Relaxed structures: bilayer TaFeTe4

The layers stand free in vacuum.

One layer alone (2 Fe, 2 Ta and 8 Te atoms), relaxed in r2SCAN+rVV10:
12
Lattice="3.6551 0 0 0 12.4643 0 0 0 25.92" pbc="T T F"
Te 0 4.101 14.351
Te 0 9.991 14.461
Te 1.828 0.831 14.823
Te 1.828 7.059 15.043
Ta 1.828 3.358 16.256
Fe 1.828 9.426 16.267
Fe 0 5.741 16.403
Ta 0 11.81 16.414
Te 0 8.108 17.627
Te 0 1.872 17.848
Te 1.828 5.177 18.209
Te 1.828 11.067 18.319
